Relaxed point defects in Ba2Si3O8 (P21)

Each is one defect in a periodic cell, named by the atoms that it adds and removes. Nearby atoms may have rearranged, and its site needn't be the most stable one. Unless it was free, the lattice is the bulk crystal's, which may come from another functional.

One interstitial Zn atom (Ba16O64Si24Zn, charge +2), loosely relaxed in r2SCAN:
105
Lattice="0 -9.3852 0 -12.4704 0 -0.0032 0.8555 0 -13.9656" pbc="T T T"
O -2.046 -2.559 -13.803
Ba -7.188 -7.238 -13.561
Ba -7.225 -2.54 -13.572
O -2.131 -7.356 -13.364
O 0.472 -2.293 -12.882
O -5.912 -4.951 -12.79
O -5.853 -0.212 -12.781
Si -1.05 -2.651 -12.562
O 0.352 -6.988 -12.463
Ba -10.662 -9.381 -12.402
Ba -10.651 -4.7 -12.421
Si -1.174 -7.296 -12.086
O -1.034 -4.163 -11.85
O -9.064 -7.291 -11.661
O -3.605 -4.602 -11.653
O -9.015 -2.625 -11.567
O -3.575 -0.057 -11.53
Si -5.196 -9.212 -11.402
Si -5.23 -4.524 -11.437
O -1.61 -1.835 -11.246
O -1.084 -8.7 -11.145
O -5.582 -2.949 -11.105
O -5.462 -7.641 -11.033
Si -2.192 -4.771 -10.871
O -1.773 -6.342 -10.817
Si -2.205 -0.425 -10.757
Si -8.992 -6.912 -10.134
O -5.611 -5.288 -10.038
Si -8.957 -2.23 -10.046
O -5.689 -0.594 -10.038
O -9.475 -5.364 -9.917
O -9.499 -0.698 -9.86
Si -5.925 -6.857 -9.68
Si -5.93 -2.168 -9.723
O -7.521 -7.07 -9.446
O -2.293 -4.131 -9.388
O -7.487 -2.381 -9.316
O -2.406 -0.654 -9.17
O -9.996 -7.712 -9.097
O -9.938 -3.049 -9.004
Zn -3.115 -2.457 -8.752
Ba -0.353 -7.26 -8.566
Ba -0.074 -2.521 -8.616
Si -10.006 -9.268 -8.512
Si -9.99 -4.651 -8.524
O -5.017 -2.58 -8.464
O -5.224 -7.214 -8.299
O -11.548 -4.945 -8.239
O -11.555 -0.171 -8.177
Ba -4.056 -5.066 -7.296
Ba -4.087 -9.27 -7.233
O -9.068 -4.874 -7.244
O -9.07 -0.092 -7.238
O -2.598 -2.495 -6.828
O -2.501 -7.168 -6.713
Ba -7.676 -7.161 -6.543
Ba -7.66 -2.484 -6.495
O -0.072 -2.515 -5.956
O 0.02 -7.24 -5.877
O -6.307 -4.909 -5.786
O -6.315 -0.259 -5.751
Si -1.602 -2.234 -5.576
Si -1.496 -6.941 -5.47
Ba -11.124 -4.893 -5.4
Ba -11.122 -0.177 -5.375
O -1.567 -5.36 -4.965
O -1.703 -0.662 -5.044
O -9.566 -7.051 -4.681
O -9.598 -2.389 -4.706
O -4.056 -4.722 -4.556
O -4.094 -9.254 -4.48
Si -5.674 -4.535 -4.379
Si -5.725 -9.221 -4.341
O -2.084 -3.006 -4.196
O -6.138 -7.666 -4.051
O -1.967 -7.709 -4.085
O -6.003 -2.968 -4.036
Si -2.567 -9.223 -3.896
Si -2.555 -4.553 -3.922
Si -9.518 -7.35 -3.126
Si -9.537 -2.68 -3.147
O -6.15 -5.315 -3.03
O -6.164 -0.64 -2.995
O -9.908 -8.919 -2.886
O -10.007 -4.226 -2.897
Si -6.475 -6.878 -2.655
Si -6.46 -2.218 -2.649
O -8.073 -2.426 -2.47
O -8.084 -7.033 -2.403
O -2.463 -4.912 -2.39
O -2.46 -0.251 -2.379
O -10.625 -6.571 -2.197
O -10.599 -1.848 -2.21
Ba -0.879 -2.373 -1.652
Si -10.545 -5.037 -1.547
Si -10.502 -0.315 -1.546
Ba -0.995 -7.068 -1.387
O -5.706 -7.28 -1.331
O -5.755 -2.606 -1.287
O -12.012 -9.307 -1.175
O -12.06 -4.697 -1.149
Ba -4.441 -4.871 -0.53
Ba -4.437 -0.213 -0.509
O -9.536 -4.908 -0.313
O -9.521 -0.234 -0.285

One interstitial Zn atom (Ba16O64Si24Zn), loosely relaxed in r2SCAN:
105
Lattice="0 -9.3852 0 -12.4704 0 -0.0032 0.8555 0 -13.9656" pbc="T T T"
O -2.092 -7.234 -13.675
O -2.107 -2.584 -13.669
Ba -7.158 -2.473 -13.591
Ba -7.199 -7.232 -13.497
O 0.417 -6.97 -12.813
O -5.663 -4.947 -12.788
O 0.381 -2.25 -12.818
O -5.867 -0.252 -12.725
Ba -10.779 -4.644 -12.475
Si -1.095 -7.339 -12.428
Si -1.121 -2.639 -12.412
Ba -10.691 -0.006 -12.436
O -1.025 -8.874 -11.78
O -0.948 -4.148 -11.71
O -9.171 -2.391 -11.723
O -3.567 -9.344 -11.551
O -3.439 -4.652 -11.576
O -9.123 -7.434 -11.538
Si -5.19 -9.235 -11.351
Si -5.052 -4.541 -11.377
Zn -7.83 -4.677 -11.309
O -1.629 -6.537 -11.077
O -1.717 -1.833 -11.09
O -5.596 -7.691 -10.979
O -5.44 -2.99 -10.983
Si -2.044 -4.981 -10.81
Si -2.124 -0.27 -10.84
Si -9.079 -2.154 -10.157
Si -9.095 -6.939 -10.04
O -5.412 -5.357 -9.99
O -5.583 -0.647 -9.98
O -9.856 -5.486 -9.9
O -9.604 -0.642 -9.865
Si -5.945 -6.866 -9.609
Si -5.944 -2.206 -9.632
O -7.58 -2.32 -9.512
O -7.577 -6.871 -9.4
O -2.076 -9.352 -9.29
O -2.046 -4.705 -9.256
O -10.082 -3.053 -9.216
O -9.977 -7.734 -8.904
Ba -0.464 -7.219 -8.528
Si -10.16 -4.577 -8.544
Ba -0.534 -2.505 -8.538
Si -10.074 -9.322 -8.447
O -5.306 -7.284 -8.226
O -5.32 -2.597 -8.235
O -11.676 -4.806 -8.087
O -11.616 -0.213 -8.113
O -9.102 -4.767 -7.363
Ba -3.975 -4.834 -7.413
Ba -3.994 -0.123 -7.417
O -9.09 -0.22 -7.221
O -2.514 -7.124 -6.695
O -2.542 -2.397 -6.685
Ba -7.655 -7.186 -6.575
Ba -7.614 -2.496 -6.57
O -0.004 -7.237 -5.794
O -6.332 -4.95 -5.75
O -0.032 -2.537 -5.783
O -6.316 -0.222 -5.77
Si -1.533 -6.908 -5.45
Ba -11.116 -4.868 -5.428
Si -1.56 -2.208 -5.436
Ba -11.132 -0.207 -5.391
O -1.545 -5.329 -4.91
O -1.555 -0.641 -4.861
O -9.521 -7.021 -4.696
O -9.53 -2.372 -4.712
O -4.042 -9.348 -4.548
O -4.04 -4.714 -4.549
Si -5.666 -9.224 -4.382
Si -5.661 -4.564 -4.372
O -2.057 -7.66 -4.065
O -2.091 -2.98 -4.067
O -6.033 -7.671 -4.012
O -5.987 -2.994 -4.023
Si -2.567 -9.202 -3.863
Si -2.557 -4.537 -3.884
Si -9.486 -7.338 -3.15
Si -9.475 -2.664 -3.162
O -6.103 -5.335 -2.996
O -6.103 -0.641 -3.024
O -9.905 -8.902 -2.918
O -9.898 -4.22 -2.91
Si -6.409 -2.205 -2.656
Si -6.439 -6.899 -2.628
O -8.028 -2.381 -2.454
O -8.055 -7.055 -2.411
O -2.468 -4.917 -2.354
O -2.511 -0.186 -2.327
O -10.588 -6.548 -2.218
O -10.554 -1.853 -2.221
Ba -0.913 -7.035 -1.569
Si -10.49 -5.009 -1.578
Ba -0.934 -2.327 -1.576
Si -10.477 -0.313 -1.58
O -5.736 -7.301 -1.268
O -5.714 -2.573 -1.282
O -11.995 -9.335 -1.216
O -12.003 -4.618 -1.215
Ba -4.389 -4.891 -0.504
Ba -4.425 -0.179 -0.466
O -9.506 -4.91 -0.322
O -9.49 -0.199 -0.325

One interstitial Zn atom (Ba16O64Si24Zn, charge -2), relaxed in r2SCAN:
105
Lattice="0 -9.3852 0 -12.4704 0 -0.0032 0.8555 0 -13.9656" pbc="T T T"
O -2.07 -7.209 -13.72
O -1.983 -2.548 -13.702
Ba -7.099 -2.636 -13.354
Ba -7.113 -7.273 -13.342
O 0.414 -6.92 -12.85
O 0.485 -2.189 -12.825
O -5.626 -5.072 -12.747
O -5.809 -0.385 -12.712
Si -1.097 -7.276 -12.451
Ba -10.698 -9.304 -12.389
Si -1.017 -2.582 -12.422
Ba -10.605 -4.703 -12.33
O -1.003 -8.788 -11.767
O -3.309 -4.389 -11.757
O -0.812 -4.066 -11.679
O -3.537 -9.228 -11.625
O -9.19 -7.206 -11.645
O -9.038 -2.686 -11.481
Si -4.905 -4.667 -11.373
Si -5.177 -9.344 -11.301
O -1.649 -6.429 -11.146
O -1.662 -1.753 -11.135
O -5.789 -7.882 -10.931
Si -2.021 -4.86 -10.872
O -5.536 -3.205 -10.933
Si -2.136 -0.206 -10.87
O -4.728 -5.716 -10.153
Si -9.132 -7.05 -10.058
Si -9.016 -2.127 -9.991
O -5.25 -0.936 -10.023
O -10.011 -0.803 -9.894
O -9.526 -5.451 -9.769
Si -6.187 -6.801 -9.67
Zn -7.178 -4.639 -9.482
Si -6.094 -2.379 -9.522
O -7.577 -1.537 -9.502
O -2.124 -9.301 -9.319
O -10.405 -7.778 -9.263
O -7.824 -7.622 -9.318
O -2.039 -4.609 -9.311
O -9.816 -3.043 -8.855
Ba -0.613 -7.161 -8.559
Ba -0.532 -2.502 -8.552
Si -10.34 -9.283 -8.541
Si -10.041 -4.629 -8.422
O -5.51 -7.229 -8.23
O -11.608 -4.831 -8.15
O -5.348 -2.481 -8.076
O -11.84 -0.163 -8.033
Ba -4.124 -4.884 -7.568
Ba -4.134 -0.126 -7.557
O -9.31 -0.049 -7.322
O -9.159 -4.962 -7.129
O -2.566 -7.03 -6.676
O -2.504 -2.325 -6.71
Ba -7.659 -7.26 -6.602
Ba -7.674 -2.526 -6.633
O -0.054 -7.23 -5.774
O -6.357 -4.952 -5.72
O -0.021 -2.548 -5.749
O -6.391 -0.273 -5.705
Si -1.581 -6.881 -5.431
Ba -11.13 -4.903 -5.355
Si -1.551 -2.176 -5.444
Ba -11.132 -0.174 -5.375
O -1.525 -5.321 -4.842
O -1.521 -0.622 -4.832
O -9.561 -7.072 -4.626
O -9.521 -2.365 -4.644
O -4.053 -0.034 -4.558
O -4.041 -4.714 -4.539
Si -5.673 -9.274 -4.353
Si -5.663 -4.571 -4.359
O -2.128 -7.653 -4.064
O -2.116 -2.949 -4.083
O -6 -7.712 -3.977
O -6 -3.014 -3.968
Si -2.586 -9.214 -3.865
Si -2.567 -4.503 -3.874
Si -9.469 -7.371 -3.081
Si -9.469 -2.675 -3.098
O -6.076 -5.364 -2.98
O -6.089 -0.669 -2.97
O -9.885 -4.239 -2.85
O -9.857 -8.937 -2.829
Si -6.411 -6.925 -2.604
Si -6.419 -2.231 -2.598
O -8.025 -7.074 -2.378
O -8.031 -2.399 -2.369
O -2.461 -4.857 -2.336
O -2.52 -0.188 -2.326
O -10.564 -1.878 -2.162
O -10.554 -6.569 -2.135
Ba -0.901 -7.013 -1.59
Ba -0.896 -2.33 -1.587
Si -10.454 -5.026 -1.503
Si -10.465 -0.345 -1.507
O -11.986 -9.32 -1.198
O -5.697 -7.319 -1.249
O -11.969 -4.635 -1.153
O -5.699 -2.609 -1.24
Ba -4.378 -4.886 -0.505
Ba -4.416 -0.205 -0.427
O -9.467 -4.922 -0.249
O -9.508 -0.265 -0.231

One interstitial Zn atom (Ba16O64Si24Zn, charge -4), loosely relaxed in r2SCAN:
105
Lattice="0 -9.3852 0 -12.4704 0 -0.0032 0.8555 0 -13.9656" pbc="T T T"
O -2.072 -2.624 -13.789
O -1.993 -7.149 -13.667
Ba -7.192 -6.983 -13.232
Ba -7.209 -2.52 -13.058
O 0.335 -2.1 -12.971
O 0.512 -6.902 -12.894
O -5.552 -4.939 -12.818
O -5.693 -0.259 -12.718
Si -1.117 -2.56 -12.502
Si -0.976 -7.24 -12.43
Ba -10.625 -0.09 -12.376
Ba -10.561 -4.68 -12.142
O -3.251 -4.558 -11.836
O -0.899 -8.751 -11.726
O -9.238 -7.294 -11.665
O -0.822 -3.967 -11.652
O -3.457 -8.895 -11.634
O -9.454 -2.25 -11.485
Si -4.853 -4.685 -11.4
Si -5.094 -9.094 -11.347
O -1.838 -1.682 -11.29
O -1.438 -6.393 -11.078
O -5.887 -7.758 -10.938
Si -1.975 -4.862 -10.877
Si -2.118 -0.119 -10.905
O -5.246 -3.197 -10.833
O -4.737 -5.733 -10.181
O -7.315 -1.753 -10.235
Si -9.219 -7.405 -10.076
O -4.987 -0.722 -10.073
Si -8.841 -2.748 -10.032
Zn -7.561 -4.713 -9.919
O -10.101 -8.767 -9.723
Si -5.825 -2.11 -9.742
Si -6.246 -6.626 -9.638
O -10.505 -3.688 -9.594
O -10.215 -6.272 -9.388
O -2.061 -9.329 -9.335
O -7.825 -7.553 -9.296
O -2.152 -4.535 -9.348
O -9.344 -1.706 -8.74
Ba -0.532 -2.599 -8.579
Ba -0.398 -7.401 -8.532
Si -10.453 -4.884 -8.489
Si -10.076 -0.315 -8.353
O -5.505 -7.221 -8.264
O -5.443 -2.39 -8.215
O -11.645 -0.437 -7.961
O -11.952 -5.01 -7.882
Ba -4.218 -4.869 -7.671
Ba -4.125 -9.381 -7.527
O -9.447 -4.814 -7.23
O -9.325 -9.085 -7.075
Ba -7.717 -2.593 -6.758
O -2.532 -7.115 -6.732
Ba -7.725 -7.026 -6.659
O -2.536 -2.247 -6.718
O -0.06 -7.29 -5.712
O -6.416 -4.816 -5.695
O -0.058 -2.5 -5.689
O -6.38 -0.237 -5.749
Si -1.59 -6.89 -5.466
Si -1.593 -2.126 -5.444
Ba -11.188 -4.843 -5.314
Ba -11.116 -0.16 -5.267
O -1.564 -5.301 -4.949
O -1.572 -0.584 -4.799
O -9.504 -2.412 -4.701
O -4.068 -4.723 -4.586
O -4.096 -9.341 -4.523
O -9.54 -6.902 -4.544
Si -5.728 -9.211 -4.379
Si -5.671 -4.487 -4.348
O -2.166 -7.594 -4.069
O -2.175 -2.939 -4.112
O -6.063 -7.641 -4.016
Si -2.585 -4.509 -3.94
O -5.913 -2.932 -3.917
Si -2.625 -9.149 -3.845
Si -9.455 -2.669 -3.145
Si -9.437 -7.274 -3.019
O -6.086 -5.299 -2.985
O -6.157 -0.583 -2.987
O -9.802 -8.856 -2.827
O -9.882 -4.214 -2.83
Si -6.395 -6.869 -2.61
Si -6.429 -2.148 -2.574
O -2.442 -4.885 -2.412
O -8.035 -2.371 -2.411
O -7.994 -6.994 -2.303
O -10.581 -1.814 -2.304
O -2.534 -0.124 -2.309
O -10.513 -6.524 -2.017
Ba -0.863 -6.976 -1.551
Ba -0.905 -2.299 -1.622
Si -10.45 -0.322 -1.558
Si -10.469 -4.944 -1.46
O -11.976 -9.293 -1.289
O -5.593 -7.27 -1.313
O -11.997 -4.568 -1.187
O -5.708 -2.497 -1.215
Ba -4.366 -4.828 -0.547
Ba -4.433 -0.144 -0.423
O -9.522 -0.33 -0.267
O -9.503 -4.761 -0.205

One interstitial Zn atom (Ba16O64Si24Zn, charge -3, atomic moments summing to 0.3 μB), loosely relaxed in r2SCAN:
105
Lattice="0 -9.3852 0 -12.4704 0 -0.0032 0.8555 0 -13.9656" pbc="T T T"
O -2.084 -2.621 -13.775
O -1.998 -7.158 -13.662
Ba -7.17 -7.095 -13.32
Ba -7.196 -2.497 -13.118
O 0.511 -6.918 -12.874
O 0.331 -2.09 -12.943
O -5.62 -4.978 -12.755
O -5.7 -0.233 -12.721
Si -1.125 -2.554 -12.491
Si -0.983 -7.253 -12.424
Ba -10.622 -0.068 -12.374
Ba -10.583 -4.676 -12.186
O -3.258 -4.582 -11.842
O -0.905 -8.763 -11.721
O -9.162 -7.248 -11.659
O -0.83 -3.978 -11.668
O -3.46 -8.898 -11.627
O -9.422 -2.299 -11.541
Si -4.848 -4.671 -11.389
Si -5.094 -9.083 -11.345
O -1.854 -1.691 -11.272
O -1.443 -6.402 -11.074
O -5.875 -7.736 -10.934
Si -1.974 -4.87 -10.882
O -5.254 -3.17 -10.869
Si -2.122 -0.124 -10.893
O -7.337 -1.761 -10.245
Si -9.194 -7.41 -10.076
O -4.775 -5.69 -10.143
Si -8.87 -2.736 -10.058
O -5.008 -0.7 -10.057
Zn -7.564 -4.699 -9.78
Si -5.837 -2.097 -9.764
O -10.061 -8.78 -9.744
Si -6.228 -6.656 -9.616
O -10.492 -3.695 -9.625
O -10.2 -6.277 -9.402
O -2.148 -4.543 -9.351
O -2.074 -9.335 -9.322
O -7.804 -7.556 -9.281
O -9.352 -1.717 -8.763
Ba -0.53 -2.585 -8.59
Ba -0.406 -7.398 -8.533
Si -10.447 -4.886 -8.508
Si -10.072 -0.318 -8.367
O -5.509 -7.182 -8.219
O -5.501 -2.441 -8.242
O -11.642 -0.428 -7.999
O -11.937 -4.998 -7.888
Ba -4.148 -4.852 -7.615
Ba -4.108 -0.004 -7.509
O -9.391 -4.794 -7.29
O -9.307 -9.111 -7.088
O -2.536 -7.1 -6.73
Ba -7.712 -2.528 -6.706
O -2.557 -2.268 -6.72
Ba -7.713 -7.054 -6.617
O -0.052 -7.275 -5.736
O -6.413 -4.806 -5.707
O -0.064 -2.503 -5.725
O -6.378 -0.24 -5.738
Si -1.581 -6.884 -5.469
Si -1.598 -2.137 -5.455
Ba -11.181 -4.828 -5.337
Ba -11.14 -0.16 -5.29
O -1.564 -5.298 -4.946
O -1.573 -0.59 -4.822
O -9.513 -2.408 -4.684
O -9.55 -6.892 -4.552
O -4.068 -4.715 -4.587
O -4.088 -9.344 -4.523
Si -5.716 -9.217 -4.368
Si -5.674 -4.488 -4.353
O -2.15 -7.601 -4.076
O -2.165 -2.939 -4.112
O -6.063 -7.648 -4.019
Si -2.611 -9.154 -3.853
Si -2.585 -4.506 -3.934
O -5.929 -2.936 -3.915
Si -9.465 -2.662 -3.126
Si -9.454 -7.269 -3.028
O -6.093 -5.305 -2.994
O -6.147 -0.588 -2.977
O -9.828 -8.849 -2.842
O -9.89 -4.207 -2.816
Si -6.403 -6.873 -2.619
Si -6.433 -2.153 -2.57
O -2.46 -4.882 -2.405
O -8.041 -2.361 -2.398
O -8.004 -7.005 -2.317
O -10.581 -1.806 -2.275
O -2.522 -0.128 -2.316
O -10.517 -6.523 -2.014
Ba -0.875 -6.977 -1.567
Ba -0.91 -2.303 -1.62
Si -10.449 -0.305 -1.553
Si -10.466 -4.948 -1.448
O -5.625 -7.272 -1.303
O -11.97 -9.287 -1.248
O -11.992 -4.573 -1.15
O -5.729 -2.504 -1.201
Ba -4.388 -4.837 -0.556
Ba -4.403 -0.148 -0.431
O -9.488 -0.282 -0.281
O -9.488 -4.787 -0.197

One interstitial Zn atom (Ba16O64Si24Zn, charge -1, atomic moments summing to 0.5 μB), relaxed in r2SCAN:
105
Lattice="0 -9.3852 0 -12.4704 0 -0.0032 0.8555 0 -13.9656" pbc="T T T"
O -2.074 -7.211 -13.716
O -2.007 -2.558 -13.698
Ba -7.146 -7.261 -13.412
Ba -7.135 -2.62 -13.412
O 0.407 -6.895 -12.836
O 0.461 -2.189 -12.807
O -5.706 -5.014 -12.701
O -5.792 -0.382 -12.717
Ba -10.715 -9.3 -12.406
Si -1.104 -7.26 -12.445
Ba -10.635 -4.688 -12.359
Si -1.045 -2.577 -12.418
O -3.507 -9.164 -11.651
O -0.977 -8.766 -11.743
O -9.177 -7.211 -11.667
O -3.377 -4.367 -11.698
O -0.86 -4.056 -11.661
O -9.029 -2.704 -11.517
Si -5.134 -9.259 -11.36
Si -4.968 -4.644 -11.338
O -1.689 -6.418 -11.149
O -1.695 -1.734 -11.142
O -5.788 -7.828 -10.977
Si -2.058 -4.854 -10.854
Si -2.123 -0.179 -10.87
O -5.628 -3.215 -10.817
Si -9.133 -7.032 -10.09
O -4.82 -5.706 -10.126
Si -9.019 -2.161 -10.033
O -5.199 -0.798 -10.024
O -9.873 -0.768 -9.917
O -9.553 -5.448 -9.801
Si -6.11 -6.842 -9.636
Si -5.918 -2.197 -9.557
O -7.517 -1.801 -9.497
O -7.769 -7.52 -9.369
O -2.127 -9.291 -9.316
O -2.084 -4.62 -9.291
O -10.346 -7.781 -9.247
Zn -7.232 -4.757 -9.067
O -9.826 -3.057 -8.903
Si -10.277 -9.296 -8.55
Ba -0.587 -7.173 -8.572
Ba -0.56 -2.509 -8.56
Si -10.087 -4.638 -8.448
O -5.454 -7.318 -8.226
O -11.653 -4.823 -8.188
O -5.315 -2.511 -8.125
O -11.781 -0.202 -8.084
Ba -4.084 -4.899 -7.499
Ba -4.035 -0.092 -7.459
O -9.246 -0.069 -7.336
O -9.218 -4.987 -7.151
O -2.567 -7.094 -6.682
O -2.518 -2.354 -6.702
Ba -7.651 -7.26 -6.571
Ba -7.668 -2.5 -6.581
O -0.05 -7.236 -5.802
O -0.023 -2.557 -5.773
O -6.37 -4.953 -5.712
O -6.358 -0.268 -5.711
Si -1.576 -6.903 -5.443
Ba -11.149 -4.907 -5.356
Si -1.55 -2.199 -5.444
Ba -11.132 -0.184 -5.393
O -1.554 -5.332 -4.881
O -1.524 -0.639 -4.843
O -9.53 -2.356 -4.651
O -9.566 -7.085 -4.647
O -4.055 -4.708 -4.546
O -4.042 -0.026 -4.537
Si -5.676 -4.568 -4.351
Si -5.664 -9.269 -4.345
O -2.098 -7.666 -4.064
O -2.104 -2.97 -4.08
O -5.997 -7.707 -3.976
O -6.013 -3.008 -3.973
Si -2.566 -9.222 -3.858
Si -2.576 -4.521 -3.882
Si -9.478 -7.377 -3.099
Si -9.477 -2.673 -3.105
O -6.083 -5.359 -2.971
O -6.088 -0.665 -2.967
O -9.89 -4.238 -2.865
O -9.871 -8.941 -2.843
Si -6.419 -6.921 -2.604
Si -6.427 -2.227 -2.599
O -8.035 -7.077 -2.393
O -8.04 -2.392 -2.374
O -2.478 -4.889 -2.347
O -2.493 -0.197 -2.321
O -10.561 -6.57 -2.155
O -10.569 -1.881 -2.163
Ba -0.906 -7.017 -1.586
Ba -0.899 -2.341 -1.581
Si -10.459 -5.028 -1.52
Si -10.469 -0.345 -1.514
O -11.985 -9.324 -1.185
O -5.717 -7.31 -1.24
O -11.973 -4.638 -1.161
O -5.715 -2.611 -1.238
Ba -4.387 -4.884 -0.49
Ba -4.4 -0.203 -0.464
O -9.472 -4.927 -0.264
O -9.504 -0.258 -0.242

One interstitial Zn atom (Ba16O64Si24Zn, charge +1, atomic moments summing to 0.6 μB), loosely relaxed in r2SCAN:
105
Lattice="0 -9.3852 0 -12.4704 0 -0.0032 0.8555 0 -13.9656" pbc="T T T"
O -2.13 -7.147 -13.587
Ba -7.194 -2.558 -13.555
O -2.078 -2.486 -13.638
Ba -7.193 -7.282 -13.527
O -5.898 -5.01 -12.769
O 0.455 -2.291 -12.811
O 0.382 -6.884 -12.723
O -5.837 -0.278 -12.729
Ba -10.709 -9.343 -12.43
Ba -10.65 -4.663 -12.432
Si -1.065 -2.595 -12.407
Si -1.133 -7.239 -12.338
O -1.022 -8.763 -11.691
O -9.103 -7.288 -11.653
O -1.039 -4.112 -11.707
O -3.596 -4.662 -11.618
O -9.044 -2.568 -11.62
O -3.532 -0.061 -11.53
Si -5.152 -9.284 -11.354
Si -5.224 -4.586 -11.408
O -5.631 -3.03 -11.065
O -1.52 -1.748 -11.056
O -5.482 -7.723 -10.982
O -1.704 -6.434 -10.975
Si -2.185 -4.883 -10.832
Si -2.088 -0.239 -10.782
Si -9.03 -6.901 -10.127
Si -9.014 -2.193 -10.091
O -5.592 -5.364 -10.017
O -5.617 -0.683 -9.988
O -9.516 -5.353 -9.924
O -9.551 -0.66 -9.896
Si -5.966 -2.245 -9.676
Si -5.945 -6.917 -9.645
O -7.555 -7.068 -9.45
O -7.558 -2.343 -9.353
O -2.308 -4.456 -9.284
O -2.056 -9.256 -9.243
O -10.028 -7.694 -9.082
O -10.018 -3.022 -9.083
Zn -3.248 -2.64 -8.868
Ba -0.215 -2.491 -8.6
Si -10.029 -9.26 -8.518
Ba -0.421 -7.247 -8.547
Si -10.031 -4.604 -8.542
O -5.208 -2.758 -8.354
O -5.288 -7.279 -8.245
O -11.572 -4.901 -8.202
O -11.562 -0.174 -8.148
Ba -3.958 -9.362 -7.352
Ba -4.091 -5.131 -7.262
O -9.071 -4.807 -7.283
O -9.061 -0.1 -7.269
O -2.585 -2.509 -6.83
Ba -7.683 -7.186 -6.562
O -2.508 -7.161 -6.639
Ba -7.624 -2.484 -6.525
O -0.07 -2.543 -5.893
O 0.025 -7.231 -5.823
O -6.314 -0.233 -5.774
O -6.336 -4.944 -5.733
Si -1.61 -2.249 -5.562
Si -1.492 -6.939 -5.415
Ba -11.103 -4.879 -5.417
Ba -11.124 -0.196 -5.4
O -1.679 -0.667 -5.04
O -1.552 -5.368 -4.872
O -9.549 -7.052 -4.688
O -9.566 -2.372 -4.71
O -4.074 -9.273 -4.527
O -4.066 -4.765 -4.509
Si -5.7 -9.214 -4.372
Si -5.687 -4.561 -4.339
O -2.126 -2.994 -4.179
O -6.102 -7.661 -4.033
O -1.966 -7.73 -4.042
O -5.992 -2.987 -4.013
Si -2.569 -9.249 -3.9
Si -2.571 -4.539 -3.879
Si -9.51 -2.669 -3.154
Si -9.517 -7.356 -3.136
O -6.158 -5.329 -2.979
O -6.138 -0.634 -3.021
O -9.937 -8.917 -2.899
O -9.94 -4.225 -2.907
Si -6.475 -6.903 -2.629
Si -6.441 -2.199 -2.646
O -8.058 -2.391 -2.459
O -8.086 -7.072 -2.397
O -2.491 -0.302 -2.387
O -2.473 -4.848 -2.334
O -10.616 -6.555 -2.214
O -10.597 -1.86 -2.223
Si -10.508 -5.021 -1.563
Ba -0.927 -2.376 -1.57
Si -10.513 -0.328 -1.56
Ba -0.932 -7.013 -1.497
O -5.736 -7.306 -1.29
O -5.738 -2.572 -1.279
O -12.024 -9.327 -1.187
O -12.019 -4.645 -1.184
Ba -4.449 -4.881 -0.496
Ba -4.41 -0.198 -0.467
O -9.514 -4.92 -0.316
O -9.525 -0.238 -0.304
